Relaxed crystal structures

Cd3Fe9O16 (Pm), relaxed in r2SCAN+U:
{"group": "Pm", "cell": {"a": 6.133, "b": 6.134, "c": 8.664, "beta": 90.22}, "sites": [["Cd", "1b", 0.5, 0.5, 0.503], ["Cd", "1a", 0.501, 0, 0.2528], ["Cd", "1b", 0.0063, 0.5, 0.7502], ["Fe", "1a", -0.0006, 0, 0.0046], ["Fe", "1b", 0.252, 0.5, 0.1253], ["Fe", "1b", 0.7538, 0.5, 0.1227], ["Fe", "2c", 0.503, 0.2521, 0.8834], ["Fe", "2c", 0.0004, 0.2475, 0.3729], ["Fe", "1a", 0.249, 0, 0.6313], ["Fe", "1a", 0.7539, 0, 0.6313], ["O", "1a", 0.2608, 0, 0.8773], ["O", "1a", 0.7452, 0, 0.8727], ["O", "2c", 0.9925, 0.2508, 0.1335], ["O", "1b", 0.2104, 0.5, 0.3603], ["O", "1b", 0.7848, 0.5, 0.3551], ["O", "2c", 0.5015, 0.2136, 0.6511], ["O", "1a", 0.2187, 0, 0.3972], ["O", "1a", 0.783, 0, 0.3996], ["O", "2c", 0.5154, 0.2779, 0.1076], ["O", "1b", 0.2921, 0.5, 0.8887], ["O", "1b", 0.7225, 0.5, 0.8908], ["O", "2c", 0.0021, 0.2158, 0.6088]]}

Cd3Fe9O16 (Cc), relaxed in r2SCAN+U:
{"group": "Cc", "cell": {"a": 12.266, "b": 12.284, "c": 10.614, "beta": 125.37}, "sites": [["Cd", "4a", 0.5, 0.1236, 0], ["Cd", "4a", 0.8774, 0.1241, 0.2567], ["Cd", "4a", 0.375, 0.1254, 0.2509], ["Fe", "4a", 0.0012, 0.1265, 0.0017], ["Fe", "4a", 0.6897, 0.8722, 0.1251], ["Fe", "4a", 0.689, 0.3776, 0.1275], ["Fe", "4a", 0.4399, 0.8732, 0.1292], ["Fe", "4a", 0.44, 0.379, 0.1295], ["Fe", "4a", 0.6935, 0.746, 0.3813], ["Fe", "4a", 0.6857, 0.2505, 0.3769], ["Fe", "4a", 0.6928, -0.0013, 0.3795], ["Fe", "4a", 0.6855, 0.5009, 0.3765], ["O", "4a", 0.0579, 0.1317, 0.869], ["O", "4a", 0.8075, 0.1253, 0.8725], ["O", "4a", 0.0582, 0.9944, 0.1183], ["O", "4a", 0.0734, 0.2518, 0.1364], ["O", "4a", 0.5807, 0.1282, 0.8633], ["O", "4a", 0.2836, 0.1252, 0.86], ["O", "4a", 0.5783, 0.9788, 0.1468], ["O", "4a", 0.5678, 0.2697, 0.1434], ["O", "4a", 0.8019, 0.126, 0.3937], ["O", "4a", 0.0901, 0.1281, 0.3962], ["O", "4a", 0.8068, 0.2658, 0.1148], ["O", "4a", 0.806, 0.9828, 0.1122], ["O", "4a", 0.3155, 0.1317, 0.4034], ["O", "4a", 0.5899, 0.1218, 0.3944], ["O", "4a", 0.3045, 0.2669, 0.1082], ["O", "4a", 0.3151, 0.9769, 0.1256]]}

CaZn3Fe8O16 (C2), relaxed in r2SCAN+U:
{"group": "C2", "cell": {"a": 19.137, "b": 8.502, "c": 8.528, "beta": 117.15}, "sites": [["Ca", "4c", 0.1904, 0.1247, 0.3197], ["Zn", "2a", 0, 0.2487, 0], ["Zn", "2b", 0, 0.7439, 0.5], ["Zn", "4c", 0.1243, 0.5023, 0.3741], ["Zn", "4c", 0.2501, 0.7476, 0.2494], ["Fe", "4c", 0.1241, 0.0018, 0.8743], ["Fe", "4c", 0.0613, 0.1232, 0.4347], ["Fe", "4c", 0.0629, 0.6219, 0.9412], ["Fe", "4c", 0.063, 0.3751, 0.6877], ["Fe", "4c", 0.0623, 0.8726, 0.192], ["Fe", "4c", 0.1848, 0.6258, 0.8137], ["Fe", "4c", 0.1834, 0.8749, 0.5641], ["Fe", "4c", 0.1887, 0.3791, 0.063], ["O", "4c", 0.069, 0.3821, 0.9351], ["O", "4c", 0.058, 0.107, 0.1986], ["O", "4c", 0.0632, 0.8846, 0.4302], ["O", "4c", 0.0649, 0.6123, 0.7058], ["O", "4c", 0.0618, 0.8681, 0.9455], ["O", "4c", 0.0591, 0.1313, 0.6786], ["O", "4c", 0.0563, 0.3628, 0.4416], ["O", "4c", 0.0547, 0.6341, 0.1691], ["O", "4c", 0.1889, 0.868, 0.8163], ["O", "4c", 0.1934, 0.1378, 0.0531], ["O", "4c", 0.1975, 0.389, 0.3046], ["O", "4c", 0.1792, 0.6402, 0.5797], ["O", "4c", 0.1793, 0.8599, 0.324], ["O", "4c", 0.1808, 0.6165, 0.0453], ["O", "4c", 0.1828, 0.3882, 0.8166], ["O", "4c", 0.176, 0.1102, 0.5658]]}

CaZn3Fe8O16 (C2), relaxed in HSE06:
{"group": "C2", "cell": {"a": 19.121, "b": 8.491, "c": 8.52, "beta": 117.19}, "sites": [["Ca", "4c", 0.1903, 0.1245, 0.319], ["Zn", "2a", 0, 0.2482, 0], ["Zn", "2b", 0, 0.7437, 0.5], ["Zn", "4c", 0.1242, 0.5027, 0.3742], ["Zn", "4c", 0.2501, 0.7471, 0.2493], ["Fe", "4c", 0.1242, 0.0019, 0.8744], ["Fe", "4c", 0.0612, 0.1224, 0.4345], ["Fe", "4c", 0.0629, 0.622, 0.941], ["Fe", "4c", 0.063, 0.3746, 0.6878], ["Fe", "4c", 0.0624, 0.8727, 0.1925], ["Fe", "4c", 0.1845, 0.6258, 0.8138], ["Fe", "4c", 0.1833, 0.875, 0.5643], ["Fe", "4c", 0.1886, 0.3792, 0.0626], ["O", "4c", 0.0693, 0.3826, 0.935], ["O", "4c", 0.0581, 0.106, 0.1996], ["O", "4c", 0.0634, 0.8846, 0.4299], ["O", "4c", 0.065, 0.6112, 0.7066], ["O", "4c", 0.0621, 0.8686, 0.9458], ["O", "4c", 0.0592, 0.1307, 0.679], ["O", "4c", 0.056, 0.3615, 0.4419], ["O", "4c", 0.0543, 0.6349, 0.1681], ["O", "4c", 0.1888, 0.8681, 0.817], ["O", "4c", 0.1933, 0.1377, 0.0523], ["O", "4c", 0.198, 0.3886, 0.3036], ["O", "4c", 0.1794, 0.6409, 0.5814], ["O", "4c", 0.179, 0.8598, 0.325], ["O", "4c", 0.1804, 0.616, 0.0444], ["O", "4c", 0.1824, 0.3889, 0.8165], ["O", "4c", 0.1755, 0.1094, 0.5647]]}

Fe8Ga3O16 (Cmc21), relaxed in r2SCAN+U:
{"group": "Cmc2_1", "cell": {"a": 5.937, "b": 10.288, "c": 18.857}, "sites": [["Fe", "4a", 0, 0.0069, 0], ["Fe", "4a", 0, 0.1619, 0.3671], ["Fe", "4a", 0, 0.1722, 0.6511], ["Fe", "4a", 0, 0.3283, 0.237], ["Fe", "8b", 0.244, 0.2518, 0.9991], ["Fe", "8b", 0.2468, 0.0768, 0.2398], ["Ga", "4a", 0, 0.1733, 0.8367], ["Ga", "4a", 0, 0.4944, 0.5942], ["Ga", "4a", 0, 0.4956, 0.4045], ["O", "4a", 0, 0.006, 0.8007], ["O", "4a", 0, 0.1629, 0.1932], ["O", "4a", 0, 0.1641, 0.5521], ["O", "4a", 0, 0.171, 0.9353], ["O", "4a", 0, 0.3231, 0.4338], ["O", "4a", 0, 0.3395, 0.0504], ["O", "4a", 0, 0.3565, 0.6748], ["O", "4a", 0, 0.4944, 0.3019], ["O", "8b", 0.2346, 0.4173, 0.178], ["O", "8b", 0.2404, 0.0831, 0.433], ["O", "8b", 0.2493, 0.0869, 0.0496], ["O", "8b", 0.2488, 0.2436, 0.3003]]}

CuZn3Fe8O16 (C2), relaxed in r2SCAN+U:
{"group": "C2", "cell": {"a": 18.793, "b": 8.393, "c": 8.53, "beta": 116.81}, "sites": [["Cu", "4c", 0.1882, 0.1257, 0.3159], ["Zn", "2a", 0, 0.2473, 0], ["Zn", "2b", 0, 0.7496, 0.5], ["Zn", "4c", 0.1267, 0.5012, 0.3766], ["Zn", "4c", 0.249, 0.7501, 0.2461], ["Fe", "4c", 0.1243, -0.0006, 0.8682], ["Fe", "4c", 0.0667, 0.1249, 0.4404], ["Fe", "4c", 0.0618, 0.6251, 0.9361], ["Fe", "4c", 0.062, 0.376, 0.6865], ["Fe", "4c", 0.0657, 0.8791, 0.1908], ["Fe", "4c", 0.1893, 0.622, 0.8138], ["Fe", "4c", 0.1901, 0.8749, 0.5619], ["Fe", "4c", 0.1857, 0.372, 0.0613], ["O", "4c", 0.0656, 0.3833, 0.9284], ["O", "4c", 0.0682, 0.116, 0.2044], ["O", "4c", 0.0672, 0.883, 0.43], ["O", "4c", 0.0669, 0.6161, 0.7032], ["O", "4c", 0.0597, 0.8722, 0.9413], ["O", "4c", 0.057, 0.13, 0.6756], ["O", "4c", 0.0584, 0.3654, 0.4454], ["O", "4c", 0.0581, 0.6374, 0.1711], ["O", "4c", 0.1908, 0.8647, 0.8116], ["O", "4c", 0.1915, 0.1338, 0.0471], ["O", "4c", 0.191, 0.3639, 0.3011], ["O", "4c", 0.1931, 0.6348, 0.5822], ["O", "4c", 0.1839, 0.8851, 0.3194], ["O", "4c", 0.1806, 0.6138, 0.0457], ["O", "4c", 0.1824, 0.3857, 0.8181], ["O", "4c", 0.1818, 0.1094, 0.5693]]}

CaZn3Fe8O16 (I-42d), relaxed in r2SCAN+U:
{"group": "I-42d", "cell": {"a": 8.553, "c": 17.034}, "sites": [["Ca", "4a", 0, 0, 0], ["Zn", "4b", 0, 0, 0.5], ["Zn", "8d", 0.2515, 0.25, 0.125], ["Fe", "16e", 0.1305, 0.6232, 0.0626], ["Fe", "16e", 0.6192, 0.1276, 0.0627], ["O", "16e", 0.8489, 0.1439, 0.0712], ["O", "16e", 0.3712, 0.6348, 0.0674], ["O", "16e", 0.3824, 0.3857, 0.1933], ["O", "16e", 0.1131, 0.1149, 0.1911]]}
